Relaxed structures: P-3m1 TiSe2(0001) on Fm-3m Co2FeAl(111)

4 cells of TiSe2(0001) on 3 of Co2FeAl(111), with [2-1-10] along [1-21]; the film is strained by −2.5% and −2.5% in the plane and +2.0% along its normal. The learned potential PET-MAD placed the film on the substrate, for up to three pairs of terminations. DFT then relaxed up to 6 Å on each side of the interface, with the rest of the substrate held and the rest of the film rigid, and the same atoms of each slab alone.

The interface (12 Al, 24 Co, 12 Fe, 16 Se and 8 Ti atoms), relaxed in r2SCAN+rVV10:
72
Lattice="0 6.9121 0 -5.986 -3.456 0 0 0 38.4" pbc="T T F"
Co -3.991 0 7.539
Co 0 0 7.539
Co -1.995 3.456 7.539
Al -3.991 -2.304 8.353
Al -1.995 1.152 8.353
Al 0 4.608 8.353
Co -1.995 -1.152 9.168
Co -3.991 2.304 9.168
Co 0 2.304 9.168
Fe -3.991 0 9.983
Fe 0 0 9.983
Fe -1.995 3.456 9.983
Co -3.991 -2.304 10.797
Co -1.995 1.152 10.797
Co 0 4.608 10.797
Al -1.995 -1.152 11.612
Al -3.991 2.304 11.612
Al 0 2.304 11.612
Co -3.991 0 12.426
Co 0 0 12.426
Co -1.995 3.456 12.426
Fe -3.991 -2.304 13.241
Fe -1.995 1.152 13.241
Fe 0 4.608 13.241
Co -1.995 -1.152 14.056
Co -3.991 2.304 14.056
Co 0 2.304 14.056
Al -3.989 0 14.874
Al -5.984 3.455 14.874
Al -1.996 3.456 14.873
Co -3.994 -2.304 15.705
Co -5.985 1.15 15.703
Co -1.995 1.156 15.703
Fe -1.995 -1.152 16.47
Fe -3.991 2.304 16.498
Fe 0 2.304 16.512
Co -3.993 -0.005 17.344
Co -0.002 0.004 17.346
Co -1.99 3.456 17.343
Al -4.019 -2.298 18.163
Al -5.978 1.125 18.16
Al -1.977 1.173 18.161
Co -1.995 -1.151 18.858
Co -3.992 2.303 18.943
Co -0.002 2.305 19.106
Fe -3.878 -0.001 19.68
Fe -2.06 3.555 19.677
Fe -0.052 6.816 19.684
Se -5.985 -1.163 21.544
Se -2.979 0.604 21.83
Se -5.961 2.26 21.828
Se -3.035 4.014 21.83
Ti -0.983 0.557 23.349
Ti -3.994 -1.146 23.352
Ti -1.015 4.014 23.352
Ti -3.991 2.292 23.47
Se -4.998 -2.863 24.911
Se -5.012 0.542 24.912
Se -1.969 2.282 24.912
Se -1.997 5.748 24.88
Se -2.994 0.569 27.939
Se -0.001 2.297 27.939
Se -2.994 4.025 27.939
Se -0.001 5.753 27.939
Ti -3.995 -1.171 29.492
Ti -1.002 0.558 29.492
Ti -3.995 2.286 29.492
Ti -1.002 4.014 29.492
Se -4.99 0.567 31.044
Se -1.997 2.295 31.044
Se -4.99 4.023 31.044
Se -1.997 5.751 31.044

The strained slab of P-3m1 TiSe2(0001) alone (16 Se and 8 Ti atoms), relaxed in r2SCAN+rVV10:
24
Lattice="0 6.9121 0 -5.986 -3.456 0 0 0 22.4" pbc="T T F"
Se -3.006 0.559 6.489
Se -0.004 2.279 6.488
Se -2.995 4.013 6.488
Se -0.01 5.74 6.489
Ti -4.005 -1.168 8.052
Ti -0.998 0.562 8.051
Ti -3.996 2.277 8.051
Ti -1.017 4.024 8.052
Se -4.988 0.561 9.606
Se -2.003 2.29 9.605
Se -4.998 4.021 9.605
Se -1.997 5.74 9.605
Se -2.997 0.567 12.675
Se -0.004 2.295 12.675
Se -2.997 4.023 12.675
Se -0.004 5.751 12.675
Ti -3.998 -1.172 14.228
Ti -1.005 0.555 14.228
Ti -3.998 2.284 14.228
Ti -1.005 4.012 14.228
Se -4.993 0.565 15.78
Se -2 2.293 15.78
Se -4.993 4.021 15.78
Se -2 5.749 15.78

The interface (12 Al, 24 Co, 12 Fe, 16 Se and 8 Ti atoms), relaxed in r2SCAN+rVV10:
72
Lattice="0 6.9121 0 -5.986 -3.456 0 0 0 38.4" pbc="T T F"
Al -3.991 -2.304 7.573
Al -1.995 1.152 7.573
Al 0 4.608 7.573
Co -1.995 -1.152 8.387
Co -3.991 2.304 8.387
Co 0 2.304 8.387
Fe -3.991 0 9.202
Fe 0 0 9.202
Fe -1.995 3.456 9.202
Co -3.991 -2.304 10.017
Co -1.995 1.152 10.017
Co 0 4.608 10.017
Al -1.995 -1.152 10.831
Al -3.991 2.304 10.831
Al 0 2.304 10.831
Co -3.991 0 11.646
Co 0 0 11.646
Co -1.995 3.456 11.646
Fe -3.991 -2.304 12.46
Fe -1.995 1.152 12.46
Fe 0 4.608 12.46
Co -1.995 -1.152 13.275
Co -3.991 2.304 13.275
Co 0 2.304 13.275
Al -3.991 0 14.09
Al 0 0 14.09
Al -1.995 3.456 14.09
Co -3.991 -2.304 14.914
Co -1.995 1.151 14.911
Co 0 4.608 14.915
Fe -5.983 -1.155 15.726
Fe -1.994 -1.149 15.726
Fe -3.994 2.302 15.726
Co -3.992 -0.001 16.543
Co -5.985 3.454 16.55
Co -1.995 3.458 16.522
Al -2 1.16 17.348
Al -3.987 4.608 17.363
Al -0.002 4.601 17.365
Co -1.987 -1.138 18.208
Co -4 2.305 18.21
Co -0.003 2.289 18.212
Fe -3.987 -0.002 18.921
Fe -1.998 3.468 18.875
Fe -0.002 6.902 18.938
Co -2.007 1.253 19.755
Co -0.062 4.533 19.793
Co -3.915 4.581 19.788
Se -2.017 3.551 21.393
Se -5.061 -1.592 21.684
Se -2.01 0.035 21.714
Se -4.965 1.897 21.687
Ti -3.053 -1.643 23.239
Ti -2.992 1.818 23.234
Ti -0.02 3.603 23.224
Ti -0.023 0.115 23.318
Se -4.017 0.106 24.766
Se -1.02 1.87 24.781
Se -3.994 3.543 24.79
Se -1.045 5.279 24.783
Se -5.011 -1.618 27.82
Se -2.018 0.11 27.82
Se -5.011 1.838 27.82
Se -2.018 3.566 27.82
Ti -3.019 -1.63 29.373
Ti -0.026 0.098 29.373
Ti -3.019 1.826 29.373
Ti -0.026 3.554 29.373
Se -4.014 0.108 30.926
Se -1.021 1.836 30.926
Se -4.014 3.564 30.926
Se -1.021 5.292 30.926

The interface (12 Al, 24 Co, 12 Fe, 16 Se and 8 Ti atoms), relaxed in r2SCAN+rVV10:
72
Lattice="0 6.9121 0 -5.986 -3.456 0 0 0 38.4" pbc="T T F"
Co -3.991 -2.304 7.365
Co -1.995 1.152 7.365
Co 0 4.608 7.365
Fe -1.995 -1.152 8.179
Fe -3.991 2.304 8.179
Fe 0 2.304 8.179
Co -3.991 0 8.994
Co 0 0 8.994
Co -1.995 3.456 8.994
Al -3.991 -2.304 9.808
Al -1.995 1.152 9.808
Al 0 4.608 9.808
Co -1.995 -1.152 10.623
Co -3.991 2.304 10.623
Co 0 2.304 10.623
Fe -3.991 0 11.438
Fe 0 0 11.438
Fe -1.995 3.456 11.438
Co -3.991 -2.304 12.252
Co -1.995 1.152 12.252
Co 0 4.608 12.252
Al -1.995 -1.152 13.067
Al -3.991 2.304 13.067
Al 0 2.304 13.067
Co -3.991 0 13.881
Co 0 0 13.881
Co -1.995 3.456 13.881
Fe -1.994 1.149 14.699
Fe -3.988 4.608 14.7
Fe -0.001 4.608 14.7
Co -5.984 -1.153 15.519
Co -3.989 2.302 15.522
Co -1.993 5.758 15.517
Al -3.99 -0.001 16.315
Al -5.981 3.456 16.317
Al -1.993 3.452 16.316
Co -1.994 1.136 17.125
Co -3.975 4.613 17.127
Co -0.009 4.615 17.125
Fe -5.983 -1.155 17.985
Fe -3.987 2.302 17.986
Fe -1.991 5.758 18.026
Co -5.93 -3.422 18.757
Co -4.045 0.025 18.754
Co -1.987 3.39 18.756
Al -1.998 0.995 19.49
Al -3.852 4.682 19.492
Al -0.129 4.686 19.491
Se -5.109 -2.929 21.482
Se -4.895 0.491 21.488
Se -1.979 2.422 21.484
Se -1.997 5.754 21.602
Ti -0.004 2.298 23.128
Ti -2.943 0.587 23.158
Ti -3.033 4.061 23.16
Ti -0.015 5.7 23.157
Se -4.004 -1.135 24.669
Se -0.974 0.561 24.672
Se -3.995 2.295 24.662
Se -1.021 4.003 24.672
Se -4.99 0.571 27.681
Se -1.997 2.299 27.681
Se -4.99 4.027 27.681
Se -1.997 5.755 27.681
Ti -2.998 0.559 29.234
Ti -0.005 2.287 29.234
Ti -2.998 4.015 29.234
Ti -0.005 5.743 29.234
Se -3.994 -1.159 30.786
Se -1.001 0.569 30.786
Se -3.994 2.297 30.786
Se -1.001 4.025 30.786
